Relaxed structures from a DFT study of interstitial H in amorphous Ga-Zn oxide (Ga:Zn = 1:2)

They can include metastable forms and reference structures, such as a clean host or a free molecule. Learned potentials proposed many of the starting structures, and made any amorphous part.

A periodic cell (Ga24HO84Zn48, charge +1), relaxed in HSE06:
157
Lattice="12.5613 0 0 0 12.5613 0 0 0 12.5613" pbc="T T T"
O 1.96 2.911 0.044
Zn 10.785 8.945 0.021
O 4.708 2.646 0.125
Zn 0.379 4.005 0.081
Ga 6.962 10.936 0.215
O 5.396 11.909 0.185
O 6.459 9.184 0.429
O 2.285 12.128 0.412
Zn 6.393 3.564 0.555
O 2.923 9.41 0.639
O 7.494 1.752 0.721
O 11.413 10.86 0.696
O 0.624 7.724 0.966
Ga 8.901 6.336 1.052
O 10.43 7.316 1.087
Zn 4.681 8.927 1.22
O 9.088 4.467 1.293
O 8.294 11.548 1.29
Zn 3.32 2.606 1.473
Zn 3.971 11.895 1.529
Zn 0.745 11.593 1.557
Zn 10.812 3.722 1.71
O 12.35 4.993 1.774
Ga 10.03 11.365 1.843
Ga 11.965 6.804 1.976
O 4.575 7.228 2.02
Zn 1.774 8.838 2.103
O 6.383 4.454 2.209
Zn 6.146 6.353 2.214
Ga 7.94 0.824 2.258
O 9.918 0.619 2.362
O 0.421 0.778 2.469
O 7.974 6.809 2.546
O 3.614 0.908 2.712
O 4.442 10.364 2.665
Ga 8.074 4.182 2.855
O 2.216 3.082 3.054
O 1.274 10.628 3.142
O 6.506 12.543 3.08
Ga 11.381 1.183 3.333
Ga 1.926 1.25 3.45
O 7.937 2.405 3.402
Zn 0.511 4.131 3.373
O 10.416 10.424 3.354
O 11.39 3.017 3.504
O 12.072 7.306 3.701
Ga 5.868 10.931 3.696
Zn 3.898 7.242 3.784
O 2.172 8.07 3.845
Zn 5.03 0.844 4.11
O 7.065 9.651 4.124
O 9.102 4.862 4.217
Zn 3.002 10.372 4.23
Zn 12.167 10.947 4.195
Zn 3.127 4.201 4.364
Zn 8.655 6.736 4.377
O 4.491 5.496 4.458
Zn 8.929 10.191 4.567
O 1.404 5.119 4.707
Ga 1.018 6.908 4.837
O 11.48 0.221 4.888
O 4.624 11.585 4.951
Zn 10.307 3.638 5.096
O 1.756 0.905 5.213
Ga 7.519 2.525 5.216
Zn 11.295 8.39 5.165
O 4.599 8.524 5.233
O 6.924 6.819 5.364
O 9.372 8.349 5.395
Ga 6.398 8.552 5.412
O 5.964 1.651 5.526
Ga 5.718 5.523 5.782
O 12.234 9.946 5.824
O 8.494 11.58 5.801
O 9.161 2.257 5.907
Zn 9.739 0.396 5.972
O 3.405 3.375 6.174
O 6.824 4.079 6.16
O 12.118 6.948 6.247
O 2.66 10.242 6.306
O 2.201 7.115 6.392
Zn 12.552 0.67 6.519
Ga 2.578 1.789 6.595
Ga 3.361 8.504 6.59
Zn 5.22 2.813 6.831
O 11.227 4.077 6.772
Zn 2.857 5.26 6.89
Zn 4.324 11.595 6.856
O 7.163 8.993 7.065
Ga 0.943 10.298 7.077
Ga 10.959 5.842 7.17
O 9.148 6.246 7.184
Ga 8.775 8.061 7.162
Zn 7.487 11.183 7.33
O 4.747 5.582 7.383
O 3.819 0.792 7.499
O 10.828 0.913 7.558
O 1.09 1.992 7.642
Zn 7.939 4.813 7.683
Zn 0.741 7.076 7.92
O 0.52 11.864 7.932
Zn 10.161 2.684 8.038
Zn 0.304 3.711 8.035
O 4.088 8.426 8.232
O 5.719 11.094 8.182
O 1.532 5.182 8.282
O 1.067 8.985 8.392
Zn 5.804 9.127 8.525
O 5.434 3.065 8.738
O 8.53 3.356 8.71
O 9.461 8.665 8.742
Zn 10.819 12.014 8.673
O 11.615 6.347 8.814
O 8.772 11.513 8.787
Ga 5.145 4.896 9.056
Zn 1.294 0.708 9.174
Zn 4.474 1.354 9.244
O 6.838 5.639 9.349
O 11.581 3.257 9.43
Zn 2.891 8.942 9.627
Zn 7.14 2.604 9.72
H 6.614 7.23 9.731
Zn 12.495 9.481 9.85
Zn 10.312 7.378 9.936
Ga 9.119 10.072 9.948
O 6.579 8.168 10.05
Zn 2.159 5.641 10.074
O 10.925 10.743 10.074
Zn 5.489 11.367 10.203
Zn 8.129 0.106 10.265
O 6.175 0.875 10.267
O 2.853 1.476 10.263
O 3.868 4.81 10.344
Zn 11.417 4.951 10.294
O 3.782 10.509 10.469
O 2.114 7.507 10.622
O 0.146 0.684 10.833
Zn 11.254 1.96 10.821
Ga 7.97 5.286 10.801
O 9.704 5.733 10.754
O 9.427 1.284 10.885
O 7.35 10.952 10.938
O 11.757 8.144 11.083
Zn 3.429 3.182 11.233
O 0.965 10.433 11.16
O 0.514 5.443 11.342
O 7.427 3.663 11.432
O 9.084 8.989 11.491
Zn 12.003 11.589 11.513
Ga 0.711 7.292 11.75
Ga 7.378 8.276 11.719
Zn 1.738 1.105 11.903
Ga 2.608 10.591 11.872
Zn 5.877 1.124 12.247
Zn 9.019 2.591 12.262
O 7.598 6.511 12.256
O 11.125 3.028 12.494

A periodic cell (Ga24HO84Zn48, charge +1), relaxed in r2SCAN:
157
Lattice="12.5613 0 0 0 12.5613 0 0 0 12.5613" pbc="T T T"
Zn 0.388 3.988 0.043
Zn 10.748 8.996 0.019
O 4.71 2.665 0.088
Ga 6.969 11.012 0.234
O 5.398 11.957 0.246
Zn 6.401 3.595 0.502
O 2.966 9.232 0.496
O 2.329 12.079 0.46
O 6.542 9.25 0.551
O 7.515 1.797 0.677
O 11.399 10.89 0.728
Ga 8.881 6.346 0.957
O 0.621 7.74 0.972
O 10.417 7.338 1.055
O 9.088 4.473 1.234
Zn 4.819 8.977 1.347
O 8.29 11.61 1.343
Zn 3.308 2.706 1.409
Zn 0.694 11.62 1.544
Zn 4.029 12.027 1.578
Zn 10.801 3.709 1.695
O 12.332 5.012 1.75
Ga 10.023 11.405 1.89
Ga 11.926 6.811 1.972
O 4.552 7.245 2.006
Ga 7.927 0.872 2.236
O 6.366 4.452 2.183
Zn 6.125 6.35 2.209
Zn 1.61 8.854 2.186
O 9.925 0.66 2.395
O 0.406 0.785 2.482
O 7.976 6.763 2.501
O 4.387 10.391 2.636
O 3.602 0.999 2.717
Ga 8.08 4.237 2.821
O 2.179 3.153 2.987
O 6.47 0.025 3.074
O 1.247 10.61 3.106
Ga 11.375 1.205 3.387
Ga 1.906 1.327 3.438
O 7.948 2.447 3.383
Zn 0.473 4.19 3.375
O 10.402 10.45 3.406
O 11.387 3.046 3.512
O 12.104 7.409 3.674
Ga 5.831 10.971 3.702
Zn 3.896 7.251 3.787
O 2.198 8.148 3.887
Zn 4.994 0.9 4.106
O 9.138 4.897 4.191
O 7.025 9.697 4.175
Zn 12.162 10.982 4.226
Zn 8.653 6.767 4.349
Zn 2.989 10.284 4.255
Zn 3.085 4.212 4.352
O 4.458 5.491 4.401
Zn 8.891 10.252 4.596
O 1.383 5.177 4.699
O 11.456 0.226 4.944
Ga 1.011 6.97 4.867
O 4.542 11.615 4.91
Zn 10.301 3.664 5.107
O 1.689 1.025 5.208
Ga 7.519 2.551 5.193
O 6.872 6.805 5.213
Zn 11.266 8.44 5.153
O 4.58 8.544 5.22
O 9.341 8.403 5.384
Ga 6.384 8.544 5.446
O 5.985 1.633 5.509
Ga 5.705 5.485 5.707
O 12.306 9.937 5.825
O 9.154 2.273 5.927
O 8.447 11.566 5.903
Zn 9.697 0.396 6.04
O 6.837 4.093 6.118
O 3.394 3.449 6.184
O 12.105 6.997 6.244
O 2.196 7.155 6.425
O 2.707 10.226 6.368
Zn 12.534 0.68 6.582
Ga 2.527 1.873 6.609
Ga 3.431 8.491 6.655
O 11.23 4.108 6.781
Zn 4.268 11.604 6.821
Zn 5.16 2.618 6.886
Zn 2.855 5.299 6.899
O 9.138 6.304 7.141
Ga 0.981 10.3 7.117
Ga 10.942 5.878 7.168
Ga 8.782 8.134 7.174
O 7.038 8.797 7.178
O 4.772 5.725 7.339
O 3.838 0.878 7.417
Zn 7.334 11.286 7.401
O 10.815 0.959 7.603
Zn 7.934 4.856 7.582
O 1.075 2.033 7.708
Zn 0.713 7.101 7.939
O 0.634 11.896 7.929
Zn 10.151 2.748 8.065
Zn 0.31 3.767 8.08
O 5.62 11.472 8.237
O 1.542 5.246 8.321
O 4.185 8.377 8.287
O 1.083 8.991 8.474
Zn 5.978 7.718 8.6
O 5.45 3.093 8.689
O 9.461 8.757 8.744
O 8.568 3.537 8.754
O 11.578 6.395 8.823
O 8.698 11.57 8.8
Zn 10.634 12.162 8.815
Ga 5.117 4.869 8.974
Zn 1.405 0.676 9.178
Zn 4.684 0.785 9.213
O 6.758 5.825 9.222
O 11.575 3.308 9.448
Zn 2.897 8.858 9.621
Zn 7.144 2.699 9.663
Zn 12.454 9.596 9.862
Zn 5.651 10.456 9.939
Zn 10.269 7.463 9.951
Ga 9.017 10.132 10.001
Zn 2.163 5.645 10.146
O 10.872 10.82 10.128
O 3.022 1.261 10.249
O 6.425 8.664 10.182
Zn 8.068 0.202 10.283
O 6.301 1.065 10.29
O 3.861 4.777 10.293
Zn 11.329 4.989 10.305
O 3.746 10.443 10.419
Ga 7.895 5.412 10.707
O 0.216 0.697 10.843
O 9.494 1.312 10.838
Zn 11.321 1.974 10.821
O 9.655 5.824 10.785
O 2.223 7.515 10.847
O 7.442 11.033 10.999
Zn 3.544 3.04 11.051
O 11.747 8.207 11.07
O 0.467 5.467 11.322
O 0.921 10.433 11.276
O 7.41 3.779 11.379
O 9.087 8.949 11.484
Zn 11.972 11.661 11.551
Ga 0.634 7.297 11.74
Ga 7.318 8.34 11.717
Ga 2.624 10.678 11.805
Zn 1.827 1.077 11.896
Zn 5.881 1.133 12.195
Zn 9.009 2.662 12.176
O 7.512 6.56 12.22
O 1.985 2.916 12.49
O 11.146 3.061 12.47
H 2.852 8.439 12.488

A periodic cell (Ga24HO84Zn48, charge +1), relaxed in HSE06:
157
Lattice="12.5613 0 0 0 12.5613 0 0 0 12.5613" pbc="T T T"
Zn 0.399 4.009 0.046
Zn 10.739 8.994 -0.001
O 4.739 2.685 0.097
Ga 6.965 10.994 0.274
O 5.41 11.96 0.286
Zn 6.468 3.571 0.483
O 2.959 9.218 0.487
O 2.322 12.064 0.457
O 7.579 1.759 0.64
O 6.536 9.232 0.558
O 11.4 10.899 0.744
Ga 8.865 6.38 1
O 0.609 7.736 0.959
O 10.409 7.354 1.063
O 9.1 4.53 1.279
Zn 4.806 8.957 1.347
Zn 3.325 2.725 1.408
O 8.307 11.594 1.352
Zn 0.693 11.624 1.562
Zn 4.011 12.01 1.588
Zn 10.786 3.719 1.681
O 12.325 5.008 1.728
Ga 10.034 11.396 1.912
Ga 11.92 6.811 1.959
O 4.541 7.225 2
Ga 7.946 0.86 2.234
O 6.392 4.447 2.153
Zn 6.116 6.33 2.19
Zn 1.597 8.835 2.19
O 9.932 0.648 2.416
O 0.408 0.784 2.503
O 7.945 6.829 2.51
O 4.396 10.379 2.64
O 3.605 1.005 2.706
Ga 8.084 4.224 2.827
O 2.191 3.159 2.98
O 6.49 0.009 3.071
O 1.249 10.598 3.105
Zn 0.476 4.18 3.348
Ga 11.38 1.205 3.407
Ga 1.918 1.339 3.433
O 7.933 2.439 3.372
O 10.406 10.459 3.432
O 11.384 3.044 3.496
O 12.103 7.4 3.658
Ga 5.835 10.964 3.702
Zn 3.894 7.229 3.783
O 2.196 8.125 3.88
Zn 5.012 0.885 4.093
O 9.112 4.899 4.2
O 7.021 9.699 4.197
Zn 12.171 10.995 4.246
Zn 8.63 6.772 4.346
Zn 2.993 10.27 4.251
Zn 3.069 4.218 4.369
O 4.468 5.474 4.403
Zn 8.887 10.257 4.622
O 1.368 5.175 4.671
Ga 1.006 6.96 4.854
O 4.554 11.611 4.904
O 11.468 0.237 4.965
Zn 10.298 3.664 5.091
Zn 11.271 8.447 5.139
O 1.707 1.043 5.194
Ga 7.521 2.549 5.191
O 6.869 6.802 5.239
O 4.583 8.52 5.217
O 9.346 8.403 5.393
O 5.978 1.655 5.493
Ga 6.379 8.537 5.45
Ga 5.707 5.477 5.711
O 12.328 9.93 5.823
O 9.162 2.262 5.893
O 8.435 11.577 5.921
Zn 9.709 0.384 6.078
O 6.841 4.091 6.115
O 3.374 3.46 6.196
O 12.106 6.998 6.222
O 2.197 7.143 6.412
O 2.723 10.203 6.351
Zn 12.518 0.656 6.64
Ga 2.511 1.877 6.605
Ga 3.433 8.473 6.645
O 11.231 4.128 6.763
Zn 4.241 11.617 6.813
Zn 5.14 2.619 6.875
Zn 2.868 5.308 6.927
Ga 1.004 10.298 7.106
Ga 10.941 5.894 7.151
O 9.14 6.311 7.151
Ga 8.776 8.135 7.17
O 7.031 8.785 7.18
O 4.787 5.721 7.349
O 3.838 0.898 7.404
Zn 7.31 11.292 7.407
O 10.807 0.958 7.638
Zn 7.94 4.855 7.582
O 1.076 2.049 7.714
Zn 0.713 7.115 7.917
O 0.775 11.913 7.887
Zn 10.173 2.773 8.024
Zn 0.321 3.784 8.066
O 1.547 5.265 8.337
O 4.164 8.355 8.283
O 5.587 11.481 8.251
O 1.072 9.004 8.47
Zn 5.965 7.715 8.602
O 5.446 3.099 8.679
O 8.566 3.499 8.713
O 9.457 8.768 8.73
O 11.585 6.414 8.795
O 8.62 11.566 8.838
Ga 5.123 4.868 8.981
Zn 10.42 12.424 9.08
Zn 1.438 0.676 9.175
Zn 4.68 0.76 9.203
O 6.761 5.803 9.249
O 11.581 3.337 9.436
Zn 7.128 2.718 9.638
Zn 2.881 8.866 9.613
Zn 12.421 9.637 9.836
Zn 10.27 7.475 9.926
Ga 9.031 10.13 9.991
Zn 5.631 10.436 9.953
O 10.844 10.854 10.138
Zn 2.178 5.662 10.158
O 6.391 8.643 10.196
Zn 7.97 0.167 10.33
O 6.282 1.097 10.309
O 3.043 1.266 10.258
O 3.867 4.776 10.294
Zn 11.345 5.027 10.274
O 3.726 10.444 10.43
O 9.594 1.16 10.706
Ga 7.912 5.411 10.724
O 9.658 5.833 10.729
O 0.237 0.69 10.845
Zn 11.407 2.017 10.809
O 2.222 7.524 10.858
O 11.744 8.219 11.049
O 7.407 11.003 11.039
Zn 3.562 3.043 11.062
O 0.463 5.478 11.324
O 0.906 10.426 11.268
O 7.498 3.747 11.37
O 9.075 8.951 11.469
Zn 11.965 11.655 11.553
Ga 0.627 7.313 11.726
Ga 7.313 8.344 11.713
Ga 2.599 10.658 11.809
Zn 1.847 1.071 11.893
Zn 9.065 2.547 12.088
Zn 5.862 1.127 12.217
O 7.533 6.564 12.221
O 1.986 2.913 12.493
O 11.1 3.029 12.462
H 2.847 8.431 12.476

A periodic cell (Ga24HO84Zn48, charge +1), relaxed in r2SCAN:
157
Lattice="12.5613 0 0 0 12.5613 0 0 0 12.5613" pbc="T T T"
Zn 10.807 9.009 0.005
O 4.71 2.682 0.13
Zn 0.371 3.986 0.065
Ga 6.935 10.99 0.311
O 5.378 11.937 0.34
Zn 6.424 3.605 0.473
O 2.264 12.065 0.454
O 7.521 1.796 0.643
O 2.909 9.323 0.623
O 6.605 9.181 0.704
O 11.397 10.898 0.75
Ga 8.948 6.354 0.942
O 0.661 7.678 0.945
O 10.482 7.333 1
Zn 4.592 8.831 1.231
O 9.047 4.514 1.294
O 8.29 11.614 1.344
Zn 3.272 2.638 1.413
Zn 0.693 11.569 1.579
Zn 3.909 11.859 1.587
Zn 10.732 3.673 1.716
O 12.294 4.955 1.75
Ga 11.967 6.785 1.946
Ga 10.015 11.423 1.899
O 6.299 4.645 2.104
H 5.917 5.554 2.067
Zn 1.697 8.842 2.105
Ga 7.921 0.934 2.249
O 5.166 7.301 2.198
O 9.877 0.679 2.444
O 0.358 0.731 2.528
Zn 6.873 8.105 2.475
O 8.23 6.813 2.602
O 3.575 0.902 2.713
O 4.464 10.315 2.675
Ga 8.014 4.429 2.856
O 2.167 3.086 2.994
O 6.551 0.021 3.142
O 1.27 10.573 3.148
O 7.763 2.598 3.294
Ga 11.348 1.176 3.449
Ga 1.889 1.256 3.449
Zn 0.457 4.136 3.371
O 10.403 10.452 3.402
O 11.358 3.019 3.523
Zn 4.043 7.178 3.716
O 12.144 7.379 3.655
Ga 5.888 10.955 3.697
O 2.302 8.015 3.771
O 7.054 9.527 4.019
Zn 4.971 0.844 4.093
Zn 3.048 10.199 4.224
Zn 12.185 10.973 4.227
O 9.102 4.864 4.276
Zn 3.068 4.135 4.373
O 4.424 5.431 4.458
Zn 8.762 6.718 4.541
Zn 8.947 10.234 4.63
O 1.373 5.117 4.69
Ga 1.075 6.925 4.806
O 11.406 0.184 4.995
O 4.657 11.56 4.953
Ga 7.458 2.582 5.137
Zn 10.274 3.587 5.121
O 1.671 0.964 5.214
Zn 11.327 8.398 5.152
O 4.611 8.521 5.217
O 6.897 6.802 5.253
O 9.389 8.421 5.436
O 5.913 1.689 5.458
Ga 6.393 8.53 5.496
Ga 5.705 5.477 5.722
O 9.091 2.18 5.811
O 12.297 9.925 5.82
O 8.349 11.489 5.91
Zn 9.618 0.326 6.087
O 6.849 4.103 6.128
O 3.349 3.403 6.213
O 12.129 6.942 6.22
O 2.719 10.19 6.311
O 2.207 7.136 6.391
Ga 2.479 1.819 6.617
Ga 3.444 8.461 6.638
Zn 12.459 0.615 6.651
O 11.184 4.07 6.788
Zn 4.237 11.569 6.835
Zn 5.107 2.562 6.905
Zn 2.853 5.272 6.87
O 9.143 6.303 7.113
Ga 0.999 10.287 7.082
Ga 10.955 5.856 7.153
Ga 8.808 8.142 7.212
O 7.064 8.84 7.2
O 3.818 0.847 7.422
O 4.766 5.733 7.355
Zn 7.273 11.189 7.447
O 10.729 0.936 7.632
Zn 7.941 4.847 7.587
O 1.029 1.994 7.716
Zn 0.728 7.091 7.932
O 0.731 11.883 7.899
Zn 10.149 2.744 8.084
Zn 0.296 3.733 8.059
O 1.518 5.206 8.268
O 4.211 8.422 8.266
O 5.563 11.458 8.3
O 1.066 8.989 8.428
Zn 5.956 7.696 8.646
O 5.454 3.091 8.675
O 8.552 3.507 8.748
O 11.58 6.379 8.805
O 9.453 8.729 8.794
O 8.595 11.532 8.858
Ga 5.109 4.857 8.974
Zn 10.408 12.418 9.104
Zn 1.422 0.631 9.183
Zn 4.651 0.679 9.234
O 6.761 5.817 9.238
O 11.567 3.304 9.457
Zn 2.893 8.87 9.607
Zn 7.112 2.684 9.653
Zn 12.432 9.617 9.808
Zn 10.311 7.443 9.97
Ga 9.047 10.122 10.028
Zn 5.59 10.415 10
Zn 2.133 5.566 10.096
O 10.845 10.849 10.146
Zn 7.924 0.138 10.344
O 6.242 1.081 10.344
O 3.024 1.248 10.258
O 3.854 4.742 10.293
Zn 11.362 4.999 10.301
O 6.336 8.609 10.27
O 3.697 10.446 10.444
O 2.139 7.442 10.612
O 9.54 1.156 10.705
Ga 7.914 5.412 10.717
O 0.21 0.68 10.832
Zn 11.373 1.99 10.841
O 9.675 5.806 10.784
O 11.772 8.211 11.05
Zn 3.535 3.016 11.063
O 7.35 10.966 11.069
O 0.893 10.408 11.242
O 0.467 5.443 11.337
O 7.458 3.759 11.371
O 9.091 8.97 11.523
Zn 11.986 11.64 11.563
Ga 0.699 7.313 11.707
Ga 7.338 8.343 11.739
Zn 1.826 1.035 11.893
Ga 2.577 10.544 11.871
Zn 9.023 2.555 12.091
O 7.568 6.57 12.236
Zn 5.809 1.106 12.254
O 1.952 2.884 12.492
O 11.035 3.013 12.48

A periodic cell (Ga24HO84Zn48, charge +1), relaxed in HSE06:
157
Lattice="12.5613 0 0 0 12.5613 0 0 0 12.5613" pbc="T T T"
O 4.713 2.696 0.137
Zn 0.385 3.995 0.069
Ga 6.924 11 0.325
O 5.381 11.959 0.364
O 2.258 12.06 0.448
Zn 6.42 3.619 0.468
O 7.525 1.805 0.65
O 2.907 9.325 0.632
O 6.6 9.193 0.704
O 11.388 10.908 0.747
O 0.664 7.665 0.94
Ga 8.941 6.375 0.975
O 10.492 7.325 0.996
Zn 4.589 8.827 1.228
O 9.052 4.54 1.316
O 8.291 11.624 1.341
Zn 3.273 2.639 1.419
Zn 0.692 11.574 1.582
Zn 3.901 11.86 1.592
Zn 10.738 3.692 1.707
O 12.302 4.958 1.75
Ga 11.973 6.785 1.944
Ga 10.013 11.431 1.898
O 6.324 4.67 2.096
H 5.933 5.572 2.072
Zn 1.693 8.831 2.107
Ga 7.918 0.924 2.247
O 5.166 7.301 2.195
O 9.876 0.682 2.443
O 0.359 0.731 2.538
Zn 6.86 8.13 2.473
O 8.249 6.887 2.608
O 3.571 0.907 2.714
O 4.46 10.314 2.68
Ga 8.016 4.391 2.858
O 2.167 3.082 2.999
O 6.56 0.003 3.149
O 1.26 10.566 3.141
O 7.743 2.584 3.298
Ga 11.346 1.18 3.443
Ga 1.89 1.259 3.449
Zn 0.461 4.128 3.366
O 10.391 10.47 3.402
O 11.357 3.019 3.516
O 12.155 7.381 3.649
Zn 4.052 7.17 3.719
Ga 5.877 10.949 3.705
O 2.31 8.011 3.771
O 7.04 9.53 4.039
Zn 4.982 0.831 4.09
Zn 3.036 10.185 4.223
Zn 12.177 10.974 4.23
O 9.088 4.864 4.265
Zn 3.063 4.14 4.378
O 4.434 5.419 4.455
Zn 8.74 6.719 4.53
Zn 8.941 10.227 4.638
O 1.373 5.122 4.676
Ga 1.081 6.922 4.797
O 11.412 0.194 4.988
O 4.655 11.558 4.956
Ga 7.45 2.579 5.144
Zn 10.266 3.588 5.111
O 1.683 0.964 5.208
Zn 11.332 8.394 5.153
O 4.614 8.508 5.228
O 6.892 6.798 5.27
O 9.394 8.416 5.441
O 5.901 1.705 5.454
Ga 6.391 8.522 5.506
Ga 5.703 5.471 5.725
O 9.087 2.176 5.787
O 12.306 9.922 5.817
O 8.359 11.486 5.924
Zn 9.623 0.33 6.075
O 6.851 4.104 6.123
O 3.334 3.4 6.212
O 12.128 6.932 6.208
O 2.723 10.178 6.312
O 2.207 7.132 6.382
Ga 2.473 1.816 6.613
Ga 3.441 8.453 6.638
Zn 12.454 0.608 6.658
O 11.182 4.073 6.778
Zn 4.232 11.579 6.837
Zn 5.088 2.57 6.901
Zn 2.855 5.271 6.881
Ga 10.956 5.854 7.145
O 9.149 6.3 7.118
Ga 1.005 10.282 7.077
Ga 8.809 8.132 7.206
O 7.069 8.824 7.202
O 3.814 0.857 7.421
O 4.766 5.709 7.357
Zn 7.277 11.193 7.457
O 10.724 0.927 7.63
Zn 7.946 4.84 7.588
O 1.028 1.995 7.708
Zn 0.729 7.089 7.912
O 0.757 11.883 7.883
Zn 10.161 2.744 8.079
Zn 0.295 3.734 8.054
O 1.521 5.204 8.273
O 4.205 8.393 8.262
O 5.56 11.458 8.3
O 1.07 8.987 8.419
O 5.455 3.09 8.674
O 8.546 3.478 8.719
Zn 5.96 7.701 8.658
O 11.592 6.37 8.789
O 9.461 8.72 8.782
O 8.584 11.518 8.884
Ga 5.111 4.85 8.98
Zn 10.376 12.433 9.114
Zn 1.415 0.64 9.179
Zn 4.655 0.701 9.232
O 6.752 5.811 9.253
O 11.571 3.3 9.454
Zn 2.904 8.859 9.608
Zn 7.11 2.697 9.656
Zn 12.449 9.61 9.81
Zn 10.329 7.433 9.945
Ga 9.079 10.108 10.011
Zn 5.587 10.419 10.011
Zn 2.14 5.574 10.095
O 10.858 10.846 10.122
O 6.249 1.089 10.35
O 3.023 1.256 10.257
O 3.854 4.738 10.292
Zn 11.364 4.997 10.291
O 6.332 8.607 10.28
Zn 7.914 0.118 10.371
O 3.693 10.429 10.462
O 2.137 7.442 10.621
O 9.541 1.142 10.705
Ga 7.909 5.431 10.73
O 9.665 5.803 10.728
O 0.205 0.679 10.83
Zn 11.375 1.996 10.846
O 11.774 8.203 11.044
Zn 3.53 3.021 11.079
O 7.322 10.962 11.089
O 0.465 5.44 11.335
O 0.89 10.403 11.25
O 7.468 3.773 11.375
O 9.09 8.998 11.52
Zn 11.979 11.631 11.55
Ga 0.696 7.304 11.706
Ga 7.344 8.368 11.741
Zn 1.826 1.028 11.881
Ga 2.568 10.534 11.879
Zn 9.023 2.546 12.084
O 7.596 6.596 12.237
Zn 5.81 1.118 12.258
O 1.954 2.874 12.5
O 11.03 3.018 12.478
Zn 10.805 8.998 12.559

A periodic cell (Ga24HO84Zn48, charge +1), relaxed in r2SCAN:
157
Lattice="12.5613 0 0 0 12.5613 0 0 0 12.5613" pbc="T T T"
Zn 0.37 4.001 0.017
O 4.716 2.666 0.052
Zn 6.454 3.54 0.436
Ga 6.946 10.996 0.351
O 5.37 11.931 0.426
O 2.238 12.153 0.428
O 7.575 1.74 0.598
O 6.531 9.226 0.656
O 11.406 10.875 0.728
O 3.019 9.62 0.835
Ga 8.894 6.327 0.945
O 0.623 7.708 0.921
O 10.397 7.354 1.073
O 9.106 4.468 1.224
Zn 3.273 2.731 1.32
Zn 4.75 9.039 1.379
O 8.332 11.606 1.366
Zn 0.683 11.618 1.544
Zn 3.848 11.805 1.619
Zn 10.787 3.661 1.68
O 12.316 4.98 1.714
Ga 11.936 6.796 1.931
Ga 10.058 11.378 1.908
O 4.574 7.295 2.03
Zn 1.691 8.843 2.042
O 6.324 4.392 2.115
Zn 6.075 6.287 2.136
Ga 8.032 0.887 2.19
O 9.979 0.65 2.402
O 0.424 0.796 2.49
O 7.958 6.577 2.529
O 3.635 1 2.619
Ga 8.058 4.314 2.788
O 2.203 3.159 2.937
O 6.574 0.055 3.075
O 4.357 10.534 3.057
O 1.167 10.579 3.099
O 7.914 2.481 3.315
Zn 0.487 4.187 3.342
Ga 11.415 1.198 3.422
Ga 1.953 1.331 3.398
O 10.409 10.433 3.43
O 11.402 3.042 3.504
Zn 5.204 1.294 3.637
O 12.076 7.318 3.661
Zn 3.9 7.22 3.788
O 2.174 8.1 3.821
Ga 5.96 11.049 3.825
O 7.082 9.641 4.102
O 9.086 4.838 4.249
Zn 2.784 10.046 4.208
Zn 12.155 10.996 4.233
Zn 3.114 4.197 4.314
O 4.509 5.458 4.354
Zn 8.666 6.725 4.384
Zn 8.912 10.236 4.628
O 1.41 5.154 4.678
Ga 0.997 6.939 4.847
O 11.46 0.221 4.982
O 1.762 0.964 5.147
Ga 7.553 2.601 5.143
Zn 10.316 3.628 5.094
Zn 11.282 8.419 5.115
O 4.612 8.471 5.222
O 5.942 1.697 5.321
O 6.914 6.802 5.293
O 9.362 8.372 5.385
Ga 6.416 8.55 5.416
O 5.46 11.64 5.536
H 5.796 0.004 5.622
Ga 5.71 5.491 5.704
O 12.362 9.891 5.782
O 9.155 2.216 5.883
O 8.446 11.502 5.969
Zn 9.681 0.336 6.107
O 3.39 3.421 6.14
O 6.822 4.074 6.118
O 12.121 6.984 6.231
O 2.773 10.209 6.273
O 2.204 7.15 6.396
Zn 12.503 0.636 6.636
Ga 2.533 1.826 6.561
Ga 3.476 8.434 6.653
Zn 5.149 2.598 6.82
O 11.22 4.098 6.764
Zn 2.828 5.26 6.851
Zn 4.143 11.491 7.019
Ga 10.95 5.874 7.15
O 9.143 6.298 7.149
Ga 1.018 10.278 7.07
Ga 8.784 8.13 7.169
O 7.049 8.857 7.166
O 4.74 5.733 7.307
O 3.88 0.864 7.362
Zn 7.247 11.147 7.434
O 10.796 0.93 7.649
Zn 7.938 4.851 7.573
O 1.079 2.018 7.658
O 0.837 11.905 7.833
Zn 0.73 7.103 7.946
Zn 10.154 2.743 8.037
Zn 0.301 3.737 8.035
O 1.52 5.215 8.261
O 4.214 8.443 8.284
O 1.085 9.008 8.432
O 5.555 11.478 8.403
O 5.466 3.094 8.618
Zn 5.993 7.755 8.623
O 8.556 3.496 8.711
O 11.583 6.391 8.801
O 9.44 8.737 8.752
Ga 5.113 4.865 8.925
O 8.569 11.53 8.871
Zn 1.45 0.658 9.142
Zn 10.376 12.417 9.106
Zn 4.692 0.701 9.21
O 6.752 5.828 9.205
O 11.573 3.311 9.427
Zn 7.118 2.693 9.631
Zn 2.912 8.877 9.646
Zn 12.429 9.602 9.817
Zn 10.274 7.448 9.931
Ga 9.026 10.109 10.014
Zn 2.135 5.574 10.093
Zn 5.617 10.449 10.085
O 10.848 10.833 10.129
O 3.041 1.258 10.204
O 3.86 4.755 10.242
O 6.399 8.646 10.239
Zn 11.331 4.998 10.276
Zn 7.929 0.159 10.357
O 6.249 1.112 10.354
O 3.709 10.435 10.495
O 2.137 7.451 10.63
O 9.562 1.166 10.675
Ga 7.887 5.428 10.701
O 0.228 0.653 10.78
Zn 11.396 1.976 10.793
O 9.649 5.82 10.771
Zn 3.575 3.017 10.986
O 11.731 8.199 11.041
O 7.358 11.018 11.112
O 7.475 3.757 11.339
O 0.446 5.46 11.299
O 0.904 10.338 11.291
O 9.062 8.961 11.512
Zn 12.004 11.618 11.539
Ga 0.665 7.315 11.682
Zn 1.825 1.088 11.844
Ga 7.297 8.357 11.776
Ga 2.583 10.593 11.904
Zn 9.056 2.58 12.062
O 7.508 6.557 12.233
Zn 5.799 1.063 12.255
O 1.964 2.938 12.412
O 11.091 3 12.441
Zn 10.761 8.991 12.559
